Relaxed structures from a DFT study of these cases:
- Ti in place of one Si atom in the top plane of the Si-terminated NbSi2(10-12) surface
- Ti in place of one Si atom 0.4 Å below the Si-terminated NbSi2(10-12) surface
- Ti in place of one Si atom 1.9 Å below the Si-terminated NbSi2(10-12) surface
- Ti in place of one Si atom 4.1 Å below the Si-terminated NbSi2(10-12) surface

They can include metastable forms, forms that only their symmetry keeps from distorting, and reference structures, such as a clean host or a free molecule. Many lattices were held, and may come from another functional. Learned potentials proposed many of the starting structures, and made any amorphous part.

A slab (24 Nb, 51 Si and 1 Ti atoms), relaxed in rev-vdW-DF2 with the first 24 atoms held:
76
Lattice="9.6135 0 0 0 10.6258 0 0 0 23.9" pbc="T T F"
Si 1.15 6.619 5.537
Si 5.957 6.619 5.537
Si 3.553 10.208 5.5
Si 8.36 10.208 5.5
Si 2.403 2.51 5.987
Si 7.21 2.51 5.987
Si 3.657 5.579 6.362
Si 8.464 5.579 6.362
Nb 1.202 9.098 6.381
Nb 6.008 9.098 6.381
Nb 0 1.47 6.812
Nb 4.807 1.47 6.812
Nb 1.202 4.468 7.243
Nb 6.008 4.468 7.243
Si 3.657 7.987 7.262
Si 8.464 7.987 7.262
Si 2.403 0.43 7.637
Si 7.21 0.43 7.637
Si 3.553 3.358 8.124
Si 8.36 3.358 8.124
Si 1.15 6.947 8.087
Si 5.957 6.947 8.087
Si 0 9.874 8.573
Si 4.807 9.874 8.573
Si 1.254 2.302 8.929
Si 6.062 2.299 8.922
Nb 3.591 5.833 8.977
Nb 8.4 5.832 8.977
Nb 2.39 8.823 9.416
Nb 7.2 8.822 9.416
Nb 3.601 1.198 9.843
Nb 8.406 1.197 9.834
Si 1.24 4.715 9.826
Si 6.054 4.71 9.825
Si 4.797 7.8 10.219
Si 9.599 7.801 10.222
Si 1.134 0.087 10.735
Si 5.939 0.081 10.729
Si 3.557 3.693 10.681
Si 8.364 3.691 10.697
Si 2.377 6.623 11.155
Si 7.192 6.617 11.16
Nb 1.203 2.58 11.548
Nb 6.02 2.57 11.528
Si 3.649 9.693 11.567
Si 8.452 9.683 11.573
Nb 0.001 5.608 11.977
Nb 4.807 5.618 11.956
Si 8.469 1.46 12.432
Nb 1.17 8.563 12.422
Nb 5.975 8.565 12.428
Si 3.665 1.482 12.454
Si 2.386 4.546 12.775
Si 7.18 4.563 12.807
Si 8.31 7.445 13.294
Si 3.549 7.473 13.259
Si 1.19 0.397 13.357
Si 5.984 0.401 13.37
Si 4.805 3.408 13.665
Si 0.013 3.34 13.785
Nb 3.588 9.941 14.156
Nb 8.388 9.921 14.152
Si 1.164 6.467 14.323
Si 5.98 6.336 14.394
Nb 2.416 2.367 14.533
Nb 7.208 2.372 14.482
Nb 3.563 5.295 14.916
Nb 8.397 5.28 14.946
Si 6 8.894 15.036
Si 1.208 8.947 15.055
Si 0.059 1.344 15.313
Si 4.852 1.37 15.371
Si 1.146 4.375 15.72
Si 3.753 7.739 15.663
Si 8.715 7.716 15.688
Ti 5.648 3.88 15.97

A slab (24 Nb, 51 Si and 1 Ti atoms), relaxed in rev-vdW-DF2 with the first 24 atoms held:
76
Lattice="9.6135 0 0 0 10.6258 0 0 0 23.9" pbc="T T F"
Si 1.15 6.619 5.537
Si 5.957 6.619 5.537
Si 3.553 10.208 5.5
Si 8.36 10.208 5.5
Si 2.403 2.51 5.987
Si 7.21 2.51 5.987
Si 3.657 5.579 6.362
Si 8.464 5.579 6.362
Nb 1.202 9.098 6.381
Nb 6.008 9.098 6.381
Nb 0 1.47 6.812
Nb 4.807 1.47 6.812
Nb 1.202 4.468 7.243
Nb 6.008 4.468 7.243
Si 3.657 7.987 7.262
Si 8.464 7.987 7.262
Si 2.403 0.43 7.637
Si 7.21 0.43 7.637
Si 3.553 3.358 8.124
Si 8.36 3.358 8.124
Si 1.15 6.947 8.087
Si 5.957 6.947 8.087
Si 0 9.874 8.573
Si 4.807 9.874 8.573
Si 1.248 2.302 8.937
Si 6.06 2.303 8.926
Nb 3.592 5.83 8.973
Nb 8.408 5.832 8.971
Nb 2.39 8.825 9.414
Nb 7.198 8.823 9.415
Nb 3.596 1.196 9.838
Nb 8.407 1.201 9.832
Si 1.248 4.712 9.833
Si 6.062 4.713 9.817
Si 4.789 7.8 10.22
Si 9.607 7.796 10.223
Si 1.139 0.091 10.735
Si 5.94 0.102 10.717
Si 3.541 3.682 10.687
Si 8.363 3.698 10.69
Si 7.197 6.619 11.146
Si 2.388 6.616 11.156
Nb 6.004 2.589 11.541
Nb 1.195 2.581 11.567
Si 3.648 9.697 11.572
Si 8.466 9.702 11.554
Nb 4.796 5.59 11.945
Nb 0.006 5.605 11.983
Si 3.661 1.498 12.446
Si 8.461 1.496 12.441
Nb 1.174 8.559 12.434
Nb 6.008 8.59 12.399
Si 7.209 4.53 12.814
Si 2.397 4.557 12.825
Si 5.973 0.417 13.328
Si 3.526 7.446 13.279
Si 8.35 7.468 13.272
Si 1.177 0.385 13.378
Si 4.811 3.351 13.768
Si 9.605 3.365 13.804
Si 6.035 6.359 14.069
Nb 8.374 9.949 14.127
Nb 3.583 9.924 14.161
Si 1.208 6.463 14.339
Nb 7.187 2.332 14.526
Nb 2.394 2.351 14.514
Nb 3.658 5.305 14.951
Nb 8.373 5.353 14.96
Si 5.999 8.802 15.026
Si 1.145 8.894 15.049
Si 4.88 1.314 15.326
Si 0.015 1.382 15.316
Si 1.184 4.385 15.707
Si 3.844 7.768 15.711
Si 8.41 7.816 15.702
Ti 6.075 6.589 16.481

A slab (24 Nb, 51 Si and 1 Ti atoms), relaxed in rev-vdW-DF2 with the first 24 atoms held:
76
Lattice="9.6135 0 0 0 10.6258 0 0 0 23.9" pbc="T T F"
Si 1.15 6.619 5.537
Si 5.957 6.619 5.537
Si 3.553 10.208 5.5
Si 8.36 10.208 5.5
Si 2.403 2.51 5.987
Si 7.21 2.51 5.987
Si 3.657 5.579 6.362
Si 8.464 5.579 6.362
Nb 1.202 9.098 6.381
Nb 6.008 9.098 6.381
Nb 0 1.47 6.812
Nb 4.807 1.47 6.812
Nb 1.202 4.468 7.243
Nb 6.008 4.468 7.243
Si 3.657 7.987 7.262
Si 8.464 7.987 7.262
Si 2.403 0.43 7.637
Si 7.21 0.43 7.637
Si 3.553 3.358 8.124
Si 8.36 3.358 8.124
Si 1.15 6.947 8.087
Si 5.957 6.947 8.087
Si 0 9.874 8.573
Si 4.807 9.874 8.573
Si 1.255 2.306 8.923
Si 6.059 2.306 8.926
Nb 3.596 5.836 8.977
Nb 8.399 5.838 8.975
Nb 2.389 8.823 9.414
Nb 7.2 8.821 9.416
Nb 3.602 1.196 9.825
Nb 8.412 1.201 9.837
Si 1.245 4.718 9.823
Si 6.046 4.722 9.826
Si 4.794 7.802 10.224
Si 9.612 7.802 10.239
Si 1.141 0.088 10.728
Si 5.94 0.088 10.725
Si 3.556 3.691 10.692
Si 8.353 3.69 10.684
Si 2.371 6.632 11.159
Si 7.192 6.619 11.159
Nb 1.2 2.584 11.53
Nb 6.01 2.585 11.544
Si 3.648 9.678 11.564
Si 8.459 9.685 11.567
Nb 4.804 5.606 11.981
Nb 9.612 5.59 11.966
Si 3.669 1.454 12.406
Si 8.46 1.475 12.444
Nb 5.987 8.563 12.415
Nb 1.176 8.581 12.461
Si 2.383 4.56 12.789
Si 7.197 4.561 12.794
Si 1.139 0.427 13.324
Si 5.955 0.395 13.332
Si 8.336 7.449 13.294
Si 3.509 7.466 13.298
Si 9.601 3.331 13.733
Si 4.803 3.336 13.788
Nb 8.346 9.953 14.135
Nb 3.557 9.943 14.151
Si 1.186 6.417 14.278
Si 5.996 6.478 14.303
Nb 2.429 2.349 14.455
Nb 7.189 2.351 14.483
Nb 3.602 5.297 14.946
Nb 8.426 5.263 14.96
Si 6.015 8.986 15.056
Si 1.146 9.308 15.152
Si 4.867 1.338 15.318
Ti 0.144 1.426 15.535
Si 8.9 7.724 15.643
Si 1.19 4.302 15.71
Si 5.972 4.397 15.698
Si 3.953 7.733 15.68

A slab (24 Nb, 51 Si and 1 Ti atoms), relaxed in rev-vdW-DF2 with the first 24 atoms held:
76
Lattice="9.6135 0 0 0 10.6258 0 0 0 23.9" pbc="T T F"
Si 1.15 6.619 5.537
Si 5.957 6.619 5.537
Si 3.553 10.208 5.5
Si 8.36 10.208 5.5
Si 2.403 2.51 5.987
Si 7.21 2.51 5.987
Si 3.657 5.579 6.362
Si 8.464 5.579 6.362
Nb 1.202 9.098 6.381
Nb 6.008 9.098 6.381
Nb 0 1.47 6.812
Nb 4.807 1.47 6.812
Nb 1.202 4.468 7.243
Nb 6.008 4.468 7.243
Si 3.657 7.987 7.262
Si 8.464 7.987 7.262
Si 2.403 0.43 7.637
Si 7.21 0.43 7.637
Si 3.553 3.358 8.124
Si 8.36 3.358 8.124
Si 1.15 6.947 8.087
Si 5.957 6.947 8.087
Si 0 9.874 8.573
Si 4.807 9.874 8.573
Si 1.255 2.307 8.923
Si 6.06 2.305 8.926
Nb 3.597 5.837 8.978
Nb 8.4 5.838 8.975
Nb 2.389 8.823 9.415
Nb 7.2 8.821 9.416
Nb 3.602 1.196 9.826
Nb 8.412 1.2 9.837
Si 1.246 4.718 9.822
Si 6.046 4.723 9.825
Si 0 7.803 10.243
Si 4.794 7.802 10.224
Si 1.141 0.086 10.729
Si 5.94 0.088 10.724
Si 3.558 3.691 10.691
Si 8.353 3.689 10.682
Si 2.37 6.636 11.161
Si 7.192 6.62 11.157
Nb 1.2 2.584 11.528
Nb 6.011 2.585 11.544
Si 3.647 9.679 11.564
Si 8.458 9.685 11.567
Nb 4.804 5.606 11.981
Nb 9.612 5.588 11.964
Si 3.671 1.453 12.407
Si 8.462 1.474 12.444
Nb 5.987 8.563 12.415
Nb 1.174 8.583 12.473
Si 2.387 4.559 12.787
Si 7.198 4.56 12.794
Si 1.135 0.434 13.322
Si 5.957 0.395 13.33
Si 8.335 7.448 13.294
Si 3.508 7.467 13.3
Si 9.6 3.337 13.724
Si 4.806 3.334 13.789
Nb 8.347 9.954 14.134
Nb 3.559 9.944 14.151
Si 1.192 6.4 14.268
Si 5.999 6.48 14.305
Nb 2.433 2.347 14.455
Nb 7.189 2.352 14.483
Nb 3.603 5.293 14.945
Nb 8.429 5.264 14.958
Si 6.017 8.99 15.058
Si 1.148 9.363 15.175
Si 4.873 1.337 15.319
Ti 0.134 1.45 15.538
Si 8.95 7.727 15.628
Si 1.191 4.295 15.711
Si 5.975 4.4 15.699
Si 3.959 7.731 15.679

A slab (24 Nb, 51 Si and 1 Ti atoms), relaxed in rev-vdW-DF2 with the first 24 atoms held:
76
Lattice="9.6135 0 0 0 10.6258 0 0 0 23.9" pbc="T T F"
Si 1.15 6.619 5.537
Si 5.957 6.619 5.537
Si 3.553 10.208 5.5
Si 8.36 10.208 5.5
Si 2.403 2.51 5.987
Si 7.21 2.51 5.987
Si 3.657 5.579 6.362
Si 8.464 5.579 6.362
Nb 1.202 9.098 6.381
Nb 6.008 9.098 6.381
Nb 0 1.47 6.812
Nb 4.807 1.47 6.812
Nb 1.202 4.468 7.243
Nb 6.008 4.468 7.243
Si 3.657 7.987 7.262
Si 8.464 7.987 7.262
Si 2.403 0.43 7.637
Si 7.21 0.43 7.637
Si 3.553 3.358 8.124
Si 8.36 3.358 8.124
Si 1.15 6.947 8.087
Si 5.957 6.947 8.087
Si 0 9.874 8.573
Si 4.807 9.874 8.573
Si 1.254 2.308 8.933
Si 6.061 2.302 8.903
Nb 3.596 5.831 8.98
Nb 8.406 5.835 8.981
Nb 2.39 8.826 9.413
Nb 7.199 8.824 9.416
Nb 3.601 1.195 9.822
Nb 8.404 1.202 9.838
Si 1.244 4.721 9.833
Si 6.065 4.714 9.822
Si 4.804 7.803 10.244
Si 9.599 7.806 10.222
Si 1.126 0.096 10.722
Si 5.932 0.068 10.718
Si 3.583 3.666 10.736
Si 8.368 3.701 10.693
Si 2.371 6.617 11.155
Si 7.197 6.638 11.17
Nb 6.042 2.55 11.479
Nb 1.191 2.594 11.55
Si 3.645 9.7 11.564
Si 8.452 9.694 11.564
Nb 4.804 5.656 11.925
Nb 0.003 5.601 11.997
Si 3.641 1.491 12.421
Nb 1.172 8.567 12.41
Si 8.471 1.494 12.455
Nb 5.974 8.579 12.491
Si 7.168 4.534 12.809
Si 2.425 4.547 12.859
Si 1.178 0.397 13.328
Si 5.977 0.502 13.257
Si 3.491 7.452 13.299
Si 8.31 7.468 13.315
Ti 4.808 3.475 13.729
Si 0.003 3.369 13.787
Nb 3.556 9.944 14.125
Nb 8.386 9.94 14.138
Si 5.997 6.391 14.243
Si 1.192 6.483 14.319
Nb 2.405 2.324 14.539
Nb 7.244 2.371 14.59
Nb 8.42 5.321 14.966
Si 1.236 9.001 15.047
Nb 3.608 5.377 15.063
Si 6.002 9.474 15.152
Si 4.852 1.32 15.315
Si 0.027 1.352 15.301
Si 4.226 7.813 15.596
Si 1.163 4.394 15.705
Si 8.836 7.759 15.685
Si 6.046 4.464 15.797

A slab (24 Nb, 51 Si and 1 Ti atoms), relaxed in rev-vdW-DF2 with the first 24 atoms held:
76
Lattice="9.6135 0 0 0 10.6258 0 0 0 23.9" pbc="T T F"
Si 1.15 6.619 5.537
Si 5.957 6.619 5.537
Si 3.553 10.208 5.5
Si 8.36 10.208 5.5
Si 2.403 2.51 5.987
Si 7.21 2.51 5.987
Si 3.657 5.579 6.362
Si 8.464 5.579 6.362
Nb 1.202 9.098 6.381
Nb 6.008 9.098 6.381
Nb 0 1.47 6.812
Nb 4.807 1.47 6.812
Nb 1.202 4.468 7.243
Nb 6.008 4.468 7.243
Si 3.657 7.987 7.262
Si 8.464 7.987 7.262
Si 2.403 0.43 7.637
Si 7.21 0.43 7.637
Si 3.553 3.358 8.124
Si 8.36 3.358 8.124
Si 1.15 6.947 8.087
Si 5.957 6.947 8.087
Si 0 9.874 8.573
Si 4.807 9.874 8.573
Si 1.255 2.308 8.935
Si 6.057 2.299 8.904
Nb 3.595 5.827 8.981
Nb 8.407 5.832 8.978
Nb 2.388 8.827 9.414
Nb 7.198 8.824 9.415
Nb 3.598 1.194 9.823
Nb 8.402 1.204 9.838
Si 1.248 4.717 9.832
Si 6.063 4.71 9.826
Si 4.791 7.803 10.22
Si 9.6 7.805 10.22
Si 1.128 0.098 10.723
Si 5.929 0.072 10.732
Si 3.591 3.669 10.749
Si 8.366 3.699 10.696
Si 2.374 6.621 11.158
Si 7.207 6.626 11.159
Nb 6.05 2.542 11.487
Nb 1.195 2.593 11.552
Si 3.646 9.698 11.574
Si 8.455 9.699 11.557
Nb 4.807 5.679 11.938
Nb 0.006 5.599 11.989
Si 3.65 1.477 12.425
Nb 1.169 8.57 12.41
Nb 5.982 8.573 12.427
Si 8.459 1.493 12.456
Si 7.161 4.549 12.806
Si 2.412 4.564 12.855
Si 1.189 0.386 13.339
Si 3.503 7.461 13.311
Si 8.332 7.464 13.291
Si 5.983 0.432 13.375
Ti 4.79 3.49 13.684
Si 9.603 3.376 13.779
Nb 8.379 9.93 14.128
Nb 3.576 9.934 14.15
Si 5.972 6.447 14.301
Si 1.182 6.482 14.319
Nb 2.392 2.334 14.534
Nb 7.224 2.387 14.58
Nb 8.404 5.329 14.96
Si 1.216 8.984 15.046
Si 6.051 9.008 15.047
Nb 3.587 5.368 15.07
Si 0.003 1.349 15.278
Si 4.803 1.402 15.282
Si 1.139 4.397 15.705
Si 3.98 7.806 15.694
Si 8.776 7.761 15.687
Si 6.012 4.465 15.787

A slab (24 Nb, 51 Si and 1 Ti atoms), relaxed in rev-vdW-DF2 with the first 24 atoms held:
76
Lattice="9.6135 0 0 0 10.6258 0 0 0 23.9" pbc="T T F"
Si 1.15 6.619 5.537
Si 5.957 6.619 5.537
Si 3.553 10.208 5.5
Si 8.36 10.208 5.5
Si 2.403 2.51 5.987
Si 7.21 2.51 5.987
Si 3.657 5.579 6.362
Si 8.464 5.579 6.362
Nb 1.202 9.098 6.381
Nb 6.008 9.098 6.381
Nb 0 1.47 6.812
Nb 4.807 1.47 6.812
Nb 1.202 4.468 7.243
Nb 6.008 4.468 7.243
Si 3.657 7.987 7.262
Si 8.464 7.987 7.262
Si 2.403 0.43 7.637
Si 7.21 0.43 7.637
Si 3.553 3.358 8.124
Si 8.36 3.358 8.124
Si 1.15 6.947 8.087
Si 5.957 6.947 8.087
Si 0 9.874 8.573
Si 4.807 9.874 8.573
Si 1.251 2.304 8.935
Si 6.056 2.306 8.938
Nb 3.593 5.832 8.972
Nb 8.396 5.826 8.965
Nb 7.176 8.813 9.335
Nb 2.393 8.837 9.407
Nb 3.6 1.198 9.841
Si 1.238 4.715 9.83
Si 6.053 4.727 9.828
Nb 8.396 1.231 9.852
Si 4.79 7.809 10.217
Si 9.602 7.806 10.205
Si 1.104 0.094 10.737
Si 5.977 0.076 10.737
Si 3.558 3.699 10.701
Si 8.358 3.712 10.715
Si 2.381 6.613 11.135
Si 7.209 6.691 11.14
Nb 1.211 2.6 11.555
Nb 6.01 2.603 11.558
Si 3.638 9.708 11.557
Ti 8.344 9.625 11.661
Nb 4.81 5.62 11.975
Nb 9.611 5.628 11.981
Si 3.67 1.488 12.445
Nb 1.195 8.543 12.42
Si 8.447 1.509 12.485
Nb 5.913 8.56 12.47
Si 2.389 4.568 12.797
Si 7.183 4.58 12.806
Si 3.502 7.466 13.286
Si 8.326 7.523 13.318
Si 1.144 0.374 13.367
Si 6.05 0.404 13.357
Si 4.795 3.366 13.796
Si 9.6 3.371 13.785
Nb 3.563 9.952 14.136
Si 1.182 6.497 14.319
Si 5.977 6.5 14.322
Nb 8.382 9.984 14.339
Nb 2.393 2.371 14.493
Nb 7.19 2.41 14.542
Nb 3.59 5.325 14.944
Nb 8.408 5.342 14.935
Si 1.238 8.966 15.073
Si 5.979 9.012 15.108
Si 4.853 1.338 15.285
Si 0.051 1.396 15.318
Si 1.175 4.415 15.684
Si 5.967 4.439 15.701
Si 3.92 7.766 15.681
Si 8.734 7.755 15.723
